Relaxed point defects in Ti7Sn3O20 (Cmmm)

Each is one defect in a periodic cell, named by the atoms that it adds and removes. Nearby atoms may have rearranged, and its site needn't be the most stable one. Unless it was free, the lattice is the bulk crystal's, which may come from another functional.

P in place of one Ti atom (O80PSn12Ti27, charge +1), loosely relaxed in r2SCAN:
120
Lattice="6.5727 -6.5723 0 -6.5727 -6.5723 0 0 0 -15.1533" pbc="T T T"
O -0.067 -11.977 -13.948
O -0.07 -1.16 -13.945
Ti -0.006 -9.824 -13.697
O -3.264 -8.543 -13.716
O 3.268 -8.534 -13.718
O 0.012 -7.892 -13.709
Ti -3.353 -6.571 -13.696
O 0.014 -5.24 -13.708
O -3.266 -4.591 -13.715
O 3.266 -4.599 -13.717
Ti -0.005 -3.288 -13.704
Ti 3.181 -6.571 -13.637
Sn -0.001 -13.137 -12.199
O -1.233 -9.907 -12.178
O 1.228 -9.927 -12.189
O -4.535 -6.567 -12.174
O 4.524 -6.567 -12.162
O -1.232 -3.228 -12.18
O 1.227 -3.204 -12.191
Sn -3.289 -9.853 -12.131
Sn 3.286 -9.851 -12.132
O -2.042 -6.566 -12.137
Sn -0.006 -6.567 -12.112
O 2.04 -6.568 -12.148
O 0 -11.836 -10.596
Ti -0.002 -9.873 -10.64
O -3.28 -8.534 -10.558
O 3.269 -8.534 -10.56
O 0.008 -7.902 -10.562
Ti -3.225 -6.567 -10.648
Ti 3.374 -6.567 -10.619
O 0.009 -5.232 -10.562
O -3.281 -4.6 -10.559
O 3.268 -4.601 -10.563
Ti -0.002 -3.26 -10.638
O -0.001 -1.295 -10.597
O -1.316 -9.872 -9.173
O 1.31 -9.874 -9.165
O -4.598 -6.567 -9.151
O -1.966 -6.567 -9.174
O 1.97 -6.568 -9.16
O 4.6 -6.567 -9.164
O -1.315 -3.263 -9.173
O 1.31 -3.26 -9.166
Ti 3.279 -9.856 -9.091
Ti -6.506 -6.567 -9.102
Ti 0.045 -6.567 -9.09
Ti 3.281 -3.282 -9.093
O -0.002 -11.909 -7.577
Sn -0.01 -9.859 -7.577
O -3.272 -8.622 -7.577
O 3.277 -8.62 -7.577
O -0.002 -7.805 -7.577
Sn -3.261 -6.57 -7.576
Sn 3.288 -6.569 -7.577
O -0.002 -5.331 -7.577
O -3.27 -4.517 -7.577
O 3.275 -4.516 -7.577
Sn -0.01 -3.276 -7.576
O -0.002 -1.225 -7.577
Ti 3.279 -9.856 -6.062
Ti -6.506 -6.567 -6.052
Ti 0.045 -6.567 -6.063
Ti 3.281 -3.282 -6.06
O -1.316 -9.872 -5.98
O 1.31 -9.874 -5.988
O -4.599 -6.567 -6.002
O -1.966 -6.567 -5.979
O 1.969 -6.568 -5.993
O 4.6 -6.567 -5.989
O -1.315 -3.263 -5.98
O 1.31 -3.26 -5.987
O 0 -11.836 -4.557
O -3.28 -8.534 -4.595
O 3.269 -8.534 -4.593
O 0.008 -7.902 -4.591
O 0.009 -5.232 -4.591
O -3.281 -4.6 -4.594
O 3.268 -4.601 -4.59
O -0.001 -1.295 -4.556
Ti -0.002 -9.873 -4.513
Ti -3.226 -6.567 -4.505
Ti 3.373 -6.567 -4.535
Ti -0.002 -3.26 -4.515
Sn -0.001 -13.137 -2.954
Sn -3.289 -9.853 -3.023
O -1.233 -9.907 -2.975
O 1.228 -9.927 -2.964
Sn 3.286 -9.851 -3.022
O -4.535 -6.567 -2.979
O -2.042 -6.566 -3.016
Sn -0.006 -6.567 -3.041
O 2.04 -6.568 -3.006
O 4.524 -6.567 -2.992
O -1.232 -3.228 -2.974
O 1.227 -3.204 -2.963
Ti -0.006 -9.824 -1.456
Ti -3.353 -6.571 -1.457
Ti 3.182 -6.571 -1.516
O -3.264 -8.543 -1.438
O 3.268 -8.534 -1.436
O 0.012 -7.892 -1.444
O 0.014 -5.24 -1.445
O -3.267 -4.591 -1.438
O 3.266 -4.599 -1.436
Ti -0.005 -3.288 -1.45
O -0.067 -11.977 -1.205
O -0.07 -1.161 -1.208
Ti -3.284 -9.855 0
O 1.277 -9.87 0
Ti 3.275 -9.862 0
O -1.288 -9.845 0
O -4.492 -6.569 0
O -1.96 -6.565 0
O 2.028 -6.567 0
O 4.621 -6.567 0
P 6.213 -6.565 0
Ti -0.1 -6.547 0
O -1.287 -3.292 0
O 1.277 -3.261 0

P in place of one Ti atom (O80PSn12Ti27, charge -1), loosely relaxed in r2SCAN:
120
Lattice="6.5727 -6.5723 0 -6.5727 -6.5723 0 0 0 -15.1533" pbc="T T T"
Ti 0.007 -13.028 -15.123
O 2.017 -6.56 -15.148
Ti -3.182 -3.287 -15.146
O 1.228 -9.768 -14.982
O 0.023 -11.935 -13.709
P 0.269 -9.565 -13.695
O -3.269 -8.549 -13.708
O 3.332 -8.534 -13.712
O 0.109 -7.938 -13.699
Ti -3.286 -6.586 -13.683
Ti 3.303 -6.556 -13.685
O -0.005 -5.305 -13.704
O -3.274 -4.606 -13.709
O 3.327 -4.597 -13.706
Ti 0.064 -3.24 -13.689
O 0.002 -1.36 -13.693
O 1.196 -9.763 -12.332
O 2.056 -6.562 -12.153
Sn 3.291 -9.852 -12.133
O -4.508 -6.597 -12.148
O -2.033 -6.594 -12.135
Sn 0.009 -6.566 -12.102
O 4.525 -6.582 -12.124
O -1.237 -3.307 -12.132
O 1.235 -3.311 -12.146
Sn 3.266 -3.287 -12.115
Sn 0.004 -0.029 -12.117
O -1.308 -9.814 -11.946
Ti -0.1 -9.869 -10.651
O 0.046 -11.837 -10.555
O 3.252 -8.546 -10.558
Ti -3.287 -6.579 -10.633
Ti 3.284 -6.572 -10.634
O -3.338 -4.599 -10.573
Ti -0.062 -3.298 -10.624
O -3.333 -8.534 -10.528
O 0.046 -7.88 -10.539
O 0.009 -5.255 -10.535
O 3.257 -4.614 -10.534
O 0.01 -1.33 -10.54
O -1.965 -6.57 -9.164
O 4.613 -6.574 -9.163
O -1.324 -3.293 -9.166
O -1.328 -9.861 -9.132
O 1.326 -9.86 -9.104
Ti 3.205 -9.863 -9.08
Ti -6.561 -6.567 -9.085
O -4.595 -6.566 -9.144
Ti 0.015 -6.583 -9.083
O 1.979 -6.577 -9.139
O 1.311 -3.293 -9.142
Ti 3.248 -3.289 -9.083
O -0.004 -11.914 -7.572
Sn -0.016 -9.861 -7.566
O -3.287 -8.62 -7.571
O 3.302 -8.621 -7.572
O -0.006 -7.809 -7.573
Sn -3.272 -6.573 -7.574
Sn 3.304 -6.574 -7.572
O -0.002 -5.334 -7.572
O -3.272 -4.527 -7.57
O 3.286 -4.527 -7.569
Sn -0.012 -3.287 -7.578
O 0.001 -1.24 -7.574
Ti 3.281 -9.858 -6.067
Ti -6.564 -6.576 -6.067
Ti 0.011 -6.571 -6.075
Ti 3.288 -3.286 -6.068
O -1.325 -9.862 -5.992
O 1.319 -9.86 -5.999
O -4.598 -6.57 -5.998
O -1.965 -6.574 -5.992
O 1.975 -6.58 -5.998
O 4.611 -6.574 -5.992
O -1.316 -3.287 -5.993
O 1.313 -3.286 -5.998
O 0.004 -11.829 -4.604
O -3.289 -8.537 -4.603
O 3.297 -8.541 -4.604
O 0.001 -7.893 -4.616
O 0.007 -5.254 -4.61
O -3.279 -4.607 -4.605
O 3.285 -4.61 -4.607
O 0.007 -1.32 -4.601
Ti 0.019 -9.861 -4.505
Ti -3.28 -6.572 -4.519
Ti 3.292 -6.576 -4.513
Ti -0.009 -3.287 -4.525
O -1.239 -9.85 -3.029
O 1.255 -9.852 -3.046
Sn -6.568 -6.57 -3.03
O -4.516 -6.564 -3.015
O -2.042 -6.563 -3.01
Sn 0.006 -6.578 -3.049
O 2.053 -6.577 -3.021
O 4.529 -6.573 -3.011
Sn -3.279 -3.29 -3.028
O -1.235 -3.298 -3.012
O 1.242 -3.295 -3.023
Sn 3.29 -3.292 -3.036
O 0.043 -11.816 -1.46
Ti -0.023 -9.821 -1.477
O -3.322 -8.534 -1.468
O 0.038 -7.873 -1.457
Ti -3.291 -6.592 -1.473
Ti 3.286 -6.568 -1.467
O 0.014 -5.26 -1.458
O 3.269 -4.609 -1.461
Ti 0.056 -3.201 -1.48
O 0.01 -1.323 -1.465
O 3.271 -8.551 -1.436
O -3.327 -4.591 -1.423
O -1.315 -9.815 -0.148
Ti 0.002 -6.479 -0.051
Ti -3.156 -9.86 -0.003
O -4.543 -6.584 0
O -1.983 -6.591 -0.001
O 4.569 -6.569 -0.015
O -1.276 -3.303 -0.014
O 1.273 -3.303 -0.004

P in place of one Ti atom (O80PSn12Ti27, charge +1), loosely relaxed in HSE06:
120
Lattice="6.5727 -6.5723 0 -6.5727 -6.5723 0 0 0 -15.1533" pbc="T T T"
O -0.075 -11.985 -13.954
O -0.075 -1.155 -13.952
Ti -0.008 -9.802 -13.699
O -3.27 -8.551 -13.718
O 3.27 -8.537 -13.718
O 0.01 -7.882 -13.707
Ti -3.347 -6.571 -13.698
O 0.01 -5.252 -13.708
O -3.272 -4.583 -13.718
O 3.271 -4.597 -13.718
Ti -0.009 -3.31 -13.704
Ti 3.182 -6.571 -13.632
Sn 0.002 -13.137 -12.21
O -1.229 -9.894 -12.178
O 1.221 -9.911 -12.189
O -4.529 -6.568 -12.18
O 2.047 -6.567 -12.152
O 4.52 -6.568 -12.151
O -1.228 -3.239 -12.178
O 1.22 -3.221 -12.19
Sn 3.283 -9.851 -12.131
O -2.043 -6.567 -12.122
Sn -0.006 -6.567 -12.104
Sn 3.282 -3.283 -12.131
O 0.003 -11.842 -10.604
Ti -0.004 -9.878 -10.639
O -3.282 -8.539 -10.559
O 3.272 -8.537 -10.56
O 0.011 -7.9 -10.558
Ti -3.222 -6.567 -10.646
Ti 3.372 -6.567 -10.613
O 0.011 -5.235 -10.559
O -3.283 -4.595 -10.558
O 3.272 -4.597 -10.56
Ti -0.004 -3.256 -10.639
O 0.002 -1.291 -10.605
O -1.311 -9.871 -9.172
O 1.307 -9.873 -9.166
O -4.601 -6.567 -9.151
O -1.973 -6.567 -9.172
O 1.969 -6.567 -9.154
O 4.594 -6.567 -9.167
O -1.311 -3.263 -9.173
O 1.307 -3.261 -9.167
Ti -3.292 -9.851 -9.091
Ti 3.279 -9.854 -9.091
Ti -6.502 -6.568 -9.105
Ti 0.049 -6.567 -9.086
O 0 -11.915 -7.577
Sn -0.008 -9.861 -7.577
O -3.277 -8.622 -7.577
O 3.279 -8.622 -7.577
O 0 -7.801 -7.577
Sn -3.267 -6.567 -7.576
Sn 3.288 -6.567 -7.577
O 0 -5.333 -7.577
O -3.278 -4.511 -7.577
O 3.279 -4.511 -7.577
Sn -0.008 -3.273 -7.577
O 0 -1.219 -7.577
Ti -3.292 -9.851 -6.062
Ti 3.279 -9.854 -6.063
Ti 0.049 -6.567 -6.067
O -1.311 -9.871 -5.981
O 1.307 -9.873 -5.987
Ti -6.502 -6.568 -6.049
O -4.601 -6.567 -6.003
O -1.973 -6.567 -5.982
O 1.969 -6.567 -5.999
O 4.593 -6.567 -5.987
O -1.311 -3.263 -5.981
O 1.307 -3.261 -5.986
O -3.282 -8.539 -4.594
O 3.272 -8.537 -4.593
O 0.011 -7.9 -4.595
O 0.011 -5.235 -4.595
O -3.283 -4.595 -4.595
O 3.272 -4.597 -4.593
O 0.002 -11.842 -4.549
Ti -0.004 -9.878 -4.514
Ti -3.223 -6.567 -4.507
Ti 3.372 -6.567 -4.541
Ti -0.004 -3.256 -4.515
O 0.002 -1.291 -4.548
O -1.229 -9.894 -2.976
O 1.221 -9.911 -2.964
Sn 3.283 -9.851 -3.022
O -4.529 -6.568 -2.974
O -2.043 -6.567 -3.031
Sn -0.006 -6.567 -3.049
O 2.047 -6.567 -3.001
O 4.519 -6.568 -3.002
Sn 3.282 -3.283 -3.022
O -1.228 -3.239 -2.975
O 1.22 -3.221 -2.963
Sn 0.002 -13.138 -2.942
Ti -0.008 -9.801 -1.454
Ti -3.346 -6.572 -1.455
Ti 3.182 -6.571 -1.521
O -3.27 -8.551 -1.435
O 3.27 -8.537 -1.435
O 0.01 -7.881 -1.446
O 0.01 -5.252 -1.445
O -3.272 -4.583 -1.435
O 3.271 -4.597 -1.435
Ti -0.009 -3.311 -1.45
O -0.075 -11.984 -1.199
O -0.075 -1.156 -1.201
Ti -3.286 -9.856 0
O 1.265 -9.857 0
Ti 3.273 -9.863 0
O -1.279 -9.832 0
O -4.448 -6.569 0
O -1.951 -6.565 0
Ti -0.106 -6.55 0
O 2.044 -6.567 0
O 4.612 -6.568 0
P 6.199 -6.565 0
O -1.28 -3.302 0
O 1.265 -3.275 0

P in place of one Ti atom (O80PSn12Ti27, atomic moments summing to 0.9 μB), loosely relaxed in HSE06:
120
Lattice="6.5727 -6.5723 0 -6.5727 -6.5723 0 0 0 -15.1533" pbc="T T T"
Ti -0.11 -6.525 -15.143
O -0.082 -11.987 -13.957
O -0.083 -1.151 -13.963
Ti -0.008 -9.79 -13.71
O -3.274 -8.551 -13.714
O 3.275 -8.538 -13.715
O 0.009 -7.886 -13.701
Ti -3.352 -6.576 -13.698
O 0.011 -5.261 -13.713
O -3.269 -4.587 -13.719
O 3.268 -4.598 -13.719
Ti -0.007 -3.271 -13.705
Ti 3.17 -6.574 -13.633
Sn 0.002 -13.129 -12.213
O -1.227 -9.897 -12.171
O 1.219 -9.914 -12.185
O -4.529 -6.573 -12.18
O 4.519 -6.572 -12.153
Sn -3.279 -9.859 -12.126
Sn 3.269 -9.857 -12.126
O -2.044 -6.565 -12.121
Sn -0.006 -6.56 -12.103
O 2.047 -6.565 -12.147
O -1.263 -3.244 -12.098
O 1.254 -3.231 -12.107
Ti -0.004 -3.256 -10.697
O 0.004 -11.845 -10.602
Ti -0.004 -9.878 -10.621
O 3.261 -8.535 -10.551
O 0.013 -7.892 -10.559
Ti -3.216 -6.569 -10.645
Ti 3.381 -6.571 -10.608
O 0.003 -1.281 -10.599
O -3.273 -8.536 -10.547
O 0.012 -5.245 -10.543
O -3.298 -4.603 -10.547
O 3.286 -4.605 -10.548
O -1.307 -9.87 -9.17
O 1.304 -9.873 -9.164
O -1.976 -6.565 -9.167
O 1.974 -6.565 -9.15
O 4.597 -6.574 -9.16
Ti -6.494 -6.574 -9.105
O -4.6 -6.573 -9.144
Ti 0.054 -6.565 -9.087
Ti -3.263 -3.284 -9.089
O -1.321 -3.264 -9.148
O 1.315 -3.262 -9.141
Ti 3.246 -3.28 -9.088
O -0.002 -11.916 -7.575
Sn -0.006 -9.861 -7.575
O -3.273 -8.621 -7.572
O 3.274 -8.621 -7.572
O -0.001 -7.801 -7.574
Sn -3.264 -6.568 -7.575
Sn 3.291 -6.568 -7.575
O -0.001 -5.339 -7.573
O -3.284 -4.515 -7.572
O 3.286 -4.516 -7.572
Sn -0.009 -3.276 -7.573
O -0.001 -1.219 -7.573
Ti -6.495 -6.57 -6.052
Ti 0.053 -6.568 -6.068
Ti -3.276 -3.283 -6.064
Ti 3.256 -3.28 -6.065
O -1.309 -9.871 -5.979
O 1.305 -9.873 -5.985
O -4.599 -6.57 -6.004
O -1.976 -6.566 -5.981
O 1.973 -6.566 -5.998
O 4.597 -6.571 -5.988
O -1.319 -3.264 -5.988
O 1.313 -3.262 -5.995
O -3.281 -8.537 -4.598
O 3.269 -8.536 -4.595
O 0.012 -7.893 -4.595
O 0.012 -5.237 -4.602
O -3.288 -4.599 -4.598
O 3.277 -4.6 -4.596
O 0.003 -1.289 -4.553
O 0.003 -11.847 -4.55
Ti -0.007 -9.879 -4.521
Ti -3.218 -6.568 -4.505
Ti 3.379 -6.569 -4.542
Ti -0.006 -3.254 -4.468
Sn -0.006 -6.564 -3.05
Sn -3.285 -9.856 -3.025
O -1.228 -9.895 -2.985
O 1.219 -9.912 -2.972
Sn 3.275 -9.855 -3.025
O -4.529 -6.576 -2.979
O -2.041 -6.559 -3.034
O 2.044 -6.558 -3.009
O 4.518 -6.575 -3.004
O -1.237 -3.24 -3.006
O 1.227 -3.224 -2.995
Sn 0.002 -13.134 -2.942
O 0.011 -7.879 -1.453
Ti -3.352 -6.576 -1.458
Ti 3.171 -6.573 -1.523
Ti -0.006 -9.783 -1.444
O -3.249 -8.544 -1.449
O 3.251 -8.532 -1.449
O 0.011 -5.252 -1.446
O -3.293 -4.593 -1.445
O 3.29 -4.603 -1.446
Ti -0.007 -3.305 -1.407
O -0.08 -11.989 -1.2
O -0.082 -1.15 -1.203
O -1.337 -3.289 -0.09
O 1.321 -3.257 -0.092
O 1.259 -9.853 -0.002
O -1.274 -9.825 -0.003
O -4.446 -6.578 0
O -1.951 -6.566 -0.002
O 2.04 -6.567 -0.001
O 4.601 -6.57 -0.002
P 6.181 -6.561 -0.003
Ti -3.265 -3.294 -0.004
Ti 3.256 -3.282 -0.005

Sb in place of one Sn atom (O80SbSn11Ti28, charge +1), loosely relaxed in HSE06:
120
Lattice="6.5727 -6.5723 0 -6.5727 -6.5723 0 0 0 -15.1533" pbc="T T T"
Ti -3.288 -3.301 -15.15
O -1.269 -9.87 -15.143
O 1.27 -9.87 -15.145
O -2.016 -6.574 -15.147
O 2.017 -6.574 -15.149
O -1.268 -3.278 -15.143
O 1.269 -3.279 -15.145
Ti -0.004 -9.831 -13.685
O -3.291 -8.55 -13.715
O 3.29 -8.549 -13.715
O 0.001 -7.875 -13.711
Ti -3.279 -6.585 -13.704
Ti 3.279 -6.583 -13.708
O 0.001 -5.271 -13.711
O -3.291 -4.598 -13.714
O 3.29 -4.599 -13.714
Ti -0.002 -3.312 -13.683
O 0.002 -11.871 -13.645
O 0.002 -1.278 -13.646
O -1.228 -9.848 -12.149
O 1.232 -9.848 -12.147
O -4.578 -6.573 -12.143
O -2.08 -6.573 -12.147
Sn -0.002 -6.572 -12.125
O 2.078 -6.573 -12.146
O 4.575 -6.574 -12.145
Sn -3.283 -3.286 -12.126
O -1.229 -3.3 -12.148
O 1.233 -3.3 -12.147
Sn 3.288 -3.287 -12.126
Sb -0.002 -0.004 -12.129
O 0 -11.862 -10.632
Ti 0.008 -9.823 -10.646
O -3.286 -8.542 -10.555
O 3.288 -8.541 -10.554
O 0 -7.883 -10.559
Ti -3.289 -6.571 -10.622
Ti 3.274 -6.569 -10.629
O 0 -5.264 -10.558
O -3.286 -4.605 -10.555
O 3.29 -4.606 -10.555
Ti 0.007 -3.314 -10.646
O 0 -1.286 -10.631
O -1.305 -9.875 -9.17
O 1.307 -9.875 -9.172
O -4.611 -6.572 -9.162
O -1.977 -6.573 -9.164
O 1.979 -6.573 -9.165
O 4.612 -6.573 -9.16
O -1.305 -3.271 -9.171
O 1.308 -3.271 -9.172
Ti -3.28 -9.855 -9.09
Ti -0.006 -6.567 -9.072
Ti 6.562 -6.569 -9.052
Ti -3.28 -3.283 -9.092
O 0.001 -11.915 -7.589
Sn 0.001 -9.856 -7.582
O -3.281 -8.629 -7.582
O 3.282 -8.629 -7.582
O 0.001 -7.802 -7.582
Sn -3.292 -6.573 -7.578
Sn 3.291 -6.573 -7.579
O 0.001 -5.343 -7.582
O -3.282 -4.517 -7.583
O 3.282 -4.518 -7.583
Sn 0.002 -3.289 -7.583
O 0.001 -1.23 -7.589
Ti -6.564 -6.576 -6.05
Ti 0.001 -6.577 -6.061
Ti -3.285 -3.29 -6.068
Ti 3.287 -3.289 -6.067
O -1.311 -9.863 -6
O 1.312 -9.863 -6
O -4.602 -6.573 -5.998
O -1.972 -6.573 -6
O 1.974 -6.574 -5.999
O 4.604 -6.573 -5.999
O -1.31 -3.285 -6
O 1.312 -3.285 -6
O 0.001 -11.833 -4.601
O -3.285 -8.543 -4.603
O 3.287 -8.543 -4.602
O 0.001 -7.889 -4.601
O 0.001 -5.258 -4.602
O -3.286 -4.603 -4.602
O 3.287 -4.603 -4.602
O 0.001 -1.316 -4.601
Ti 0 -9.858 -4.528
Ti -3.272 -6.574 -4.524
Ti 3.286 -6.575 -4.535
Ti 0.001 -3.294 -4.527
O -1.227 -9.862 -3.005
O 1.228 -9.862 -3.004
O -4.521 -6.574 -3.008
O -2.057 -6.574 -3.009
Sn -0.002 -6.573 -3.033
O 2.057 -6.574 -3.008
O 4.52 -6.573 -3.008
Sn -3.285 -3.286 -3.03
O -1.227 -3.284 -3.005
O 1.229 -3.284 -3.005
Sn 3.287 -3.286 -3.03
Sn 0 -0.002 -3.029
Ti 0.003 -9.845 -1.475
Ti -3.307 -6.582 -1.48
Ti 3.285 -6.584 -1.494
Ti 0 -3.296 -1.477
O -0.001 -11.838 -1.429
O -3.281 -8.552 -1.438
O 3.283 -8.55 -1.438
O -0.001 -7.879 -1.438
O 0 -5.268 -1.438
O -3.281 -4.596 -1.438
O 3.283 -4.598 -1.439
O -0.001 -1.309 -1.429
O -4.568 -6.574 -0.004
Ti -0.004 -6.57 -0.007
O 4.572 -6.574 -0.001
Ti 6.555 -6.57 -0.035
Ti 3.283 -3.3 0.001

Sb in place of one Sn atom (O80SbSn11Ti28, charge -1), loosely relaxed in HSE06:
120
Lattice="6.5727 -6.5723 0 -6.5727 -6.5723 0 0 0 -15.1533" pbc="T T T"
O 0 -11.808 -13.849
O 0 -1.329 -13.846
Ti -0.004 -9.856 -13.699
O -3.278 -8.549 -13.722
O 3.277 -8.549 -13.722
O 0 -7.881 -13.729
Ti -3.262 -6.579 -13.673
Ti 3.262 -6.578 -13.674
O 0 -5.255 -13.726
O -3.279 -4.587 -13.722
O 3.278 -4.587 -13.722
Ti -0.004 -3.316 -13.713
O -1.227 -9.89 -12.155
O 1.228 -9.89 -12.153
O -2.014 -6.569 -12.156
O 2.014 -6.569 -12.156
O 4.427 -6.569 -12.151
O -1.227 -3.25 -12.152
O 1.229 -3.25 -12.151
Sb 0 -13.141 -12.114
Sn -3.286 -9.855 -12.128
Sn 3.288 -9.855 -12.128
O -4.427 -6.569 -12.149
Sn -0.001 -6.567 -12.133
Ti 0.005 -9.83 -10.625
O -3.278 -8.542 -10.56
O 3.279 -8.542 -10.56
O 0 -7.888 -10.559
Ti -3.28 -6.567 -10.634
Ti 3.277 -6.567 -10.635
O 0 -5.249 -10.557
O -3.279 -4.595 -10.56
O 3.28 -4.595 -10.56
Ti 0.005 -3.297 -10.639
O 0 -11.797 -10.421
O 0 -1.341 -10.423
O -1.319 -9.832 -9.155
O 1.318 -9.832 -9.156
O -4.573 -6.569 -9.156
O 1.955 -6.568 -9.151
O 4.574 -6.57 -9.156
O -1.321 -3.304 -9.154
O 1.321 -3.304 -9.155
Ti -0.002 -13.138 -9.099
Ti -3.286 -9.853 -9.089
O -1.954 -6.568 -9.15
Ti -0.001 -6.561 -9.076
Ti -3.278 -3.281 -9.089
Sn 0.001 -9.855 -7.578
O -3.29 -8.625 -7.578
O 3.291 -8.625 -7.578
O 0.001 -7.8 -7.576
Sn -3.279 -6.568 -7.575
Sn 3.28 -6.568 -7.576
O 0.001 -5.336 -7.577
O -3.291 -4.512 -7.578
O 3.292 -4.512 -7.578
Sn 0.001 -3.28 -7.58
O 0 -11.899 -7.536
O 0 -1.238 -7.535
Ti -3.286 -9.857 -6.074
Ti 3.286 -9.857 -6.074
Ti -6.564 -6.571 -6.095
Ti 0.004 -6.575 -6.063
O -1.315 -9.847 -5.996
O 1.316 -9.847 -5.996
O -4.593 -6.568 -5.993
O -1.97 -6.568 -5.998
O 1.971 -6.568 -5.999
O 4.591 -6.568 -5.991
O -1.315 -3.29 -5.998
O 1.316 -3.29 -5.998
O 0 -11.818 -4.602
O -3.289 -8.54 -4.608
O 3.289 -8.54 -4.608
O 0.001 -7.881 -4.61
O 0.001 -5.254 -4.612
O -3.289 -4.596 -4.608
O 3.289 -4.596 -4.608
O 0 -1.321 -4.607
Ti 0 -9.867 -4.524
Ti -3.281 -6.57 -4.51
Ti 3.296 -6.57 -4.516
Ti -0.001 -3.277 -4.527
Sn 0.001 -0.002 -3.053
Sn -3.287 -9.854 -3.042
Sn 3.287 -9.854 -3.042
O -1.235 -9.845 -3.023
O 1.235 -9.845 -3.023
O -4.511 -6.569 -3.02
O -2.05 -6.569 -3.021
Sn 0.001 -6.565 -3.04
O 2.051 -6.569 -3.018
O 4.512 -6.569 -3.021
O -1.234 -3.292 -3.025
O 1.234 -3.292 -3.024
O 0 -11.819 -1.5
Ti 0.001 -9.899 -1.491
O -3.29 -8.55 -1.452
O 3.291 -8.55 -1.452
O 0 -7.874 -1.454
Ti -3.297 -6.578 -1.461
Ti 3.283 -6.579 -1.467
O 0 -5.259 -1.454
O -3.29 -4.587 -1.453
O 3.29 -4.587 -1.453
Ti 0.001 -3.274 -1.491
O 0 -1.318 -1.496
O -1.28 -9.844 -0.022
O 1.28 -9.844 -0.022
O -4.539 -6.569 -0.018
O -1.996 -6.569 -0.021
Ti -0.004 -6.596 -0.034
O 1.996 -6.569 -0.023
O 4.539 -6.569 -0.017
Ti -3.295 -3.297 -0.014
O -1.278 -3.296 -0.02
O 1.278 -3.296 -0.02
Ti 3.29 -3.297 -0.015
Ti -0.011 -0.016 -0.002

Sb in place of one Sn atom (O80SbSn11Ti28, atomic moments summing to 0.9 μB), loosely relaxed in HSE06:
120
Lattice="6.5727 -6.5723 0 -6.5727 -6.5723 0 0 0 -15.1533" pbc="T T T"
Ti -3.29 -3.302 -15.151
Ti 3.283 -3.302 -15.151
O -1.271 -9.884 -15.14
O 1.272 -9.884 -15.141
O -2.011 -6.575 -15.144
O 2.013 -6.575 -15.146
Ti 6.569 -6.573 -15.129
O -1.271 -3.264 -15.14
O 1.272 -3.265 -15.141
Ti -0.004 -9.853 -13.681
O -3.289 -8.551 -13.71
O 3.289 -8.552 -13.71
O 0.001 -7.885 -13.707
Ti -3.274 -6.584 -13.709
Ti 3.28 -6.583 -13.717
O 0.001 -5.264 -13.708
O -3.288 -4.596 -13.71
O 3.288 -4.595 -13.71
Ti -0.003 -3.293 -13.683
O 0.002 -11.835 -13.566
O 0.002 -1.312 -13.565
O -1.236 -9.833 -12.131
O 1.239 -9.833 -12.129
O -4.566 -6.574 -12.129
O -2.071 -6.574 -12.14
Sn 0 -6.574 -12.136
O 2.071 -6.574 -12.139
O 4.566 -6.574 -12.13
Sn -3.285 -3.288 -12.122
O -1.235 -3.313 -12.131
O 1.238 -3.314 -12.13
Sn 3.288 -3.287 -12.121
Sb -0.001 0 -12.107
Ti 0.006 -9.822 -10.652
Ti 0.006 -3.321 -10.651
O 0.001 -11.864 -10.606
O 0.001 -7.882 -10.556
Ti -3.285 -6.571 -10.635
Ti 3.278 -6.571 -10.639
O 0.001 -5.265 -10.556
O 0.001 -1.284 -10.608
O -3.288 -8.542 -10.549
O 3.29 -8.542 -10.549
O -3.288 -4.604 -10.549
O 3.29 -4.604 -10.549
O -1.308 -9.87 -9.168
O 1.309 -9.87 -9.17
O -4.607 -6.573 -9.16
O -1.975 -6.573 -9.163
O 1.979 -6.573 -9.164
O 4.611 -6.573 -9.159
O -1.308 -3.277 -9.168
O 1.309 -3.277 -9.17
Ti -3.281 -9.858 -9.088
Ti -0.002 -6.571 -9.072
Ti -3.281 -3.284 -9.088
Ti 6.568 -6.571 -9.045
O 0.001 -11.912 -7.588
Sn 0.002 -9.857 -7.585
O -3.283 -8.627 -7.584
O 3.285 -8.627 -7.584
O 0.001 -7.805 -7.586
Sn -3.291 -6.573 -7.58
Sn 3.293 -6.573 -7.581
O 0.001 -5.342 -7.586
O -3.283 -4.52 -7.584
O 3.285 -4.519 -7.584
Sn 0.001 -3.29 -7.585
O 0.001 -1.235 -7.588
Ti -6.562 -6.576 -6.05
Ti 0.004 -6.576 -6.062
Ti -3.286 -3.29 -6.074
Ti 3.287 -3.289 -6.073
O -1.312 -9.856 -6.005
O 1.314 -9.856 -6.005
O -4.601 -6.574 -6.001
O -1.971 -6.574 -6.004
O 1.973 -6.574 -6.005
O 4.601 -6.574 -5.999
O -1.312 -3.291 -6.005
O 1.314 -3.291 -6.005
O 0.001 -11.828 -4.621
O -3.288 -8.544 -4.611
O 3.289 -8.545 -4.61
O 0.001 -7.882 -4.61
O 0.001 -5.266 -4.609
O -3.288 -4.603 -4.611
O 3.289 -4.602 -4.611
O 0.001 -1.319 -4.62
Ti 0 -9.852 -4.521
Ti -3.266 -6.575 -4.516
Ti 3.285 -6.575 -4.525
Ti 0 -3.3 -4.522
O -1.234 -9.847 -3.027
O 1.235 -9.847 -3.026
O -4.506 -6.574 -3.016
O -2.049 -6.574 -3.018
Sn 0.002 -6.575 -3.02
O 2.052 -6.574 -3.016
O 4.509 -6.574 -3.017
Sn -3.286 -3.288 -3.036
O -1.234 -3.301 -3.026
O 1.235 -3.3 -3.025
Sn 3.287 -3.288 -3.036
Sn 0.001 -0.001 -3.045
O -0.001 -11.804 -1.519
Ti 0.001 -9.917 -1.483
Ti -3.307 -6.584 -1.477
Ti 3.294 -6.584 -1.486
Ti 0 -3.229 -1.484
O -0.001 -1.343 -1.519
O -3.282 -8.554 -1.442
O 3.284 -8.554 -1.442
O 0 -7.882 -1.432
O 0 -5.266 -1.432
O -3.282 -4.594 -1.441
O 3.283 -4.593 -1.441
O -4.535 -6.575 -0.004
Ti -0.004 -6.572 -0.029
O 4.536 -6.575 -0.003
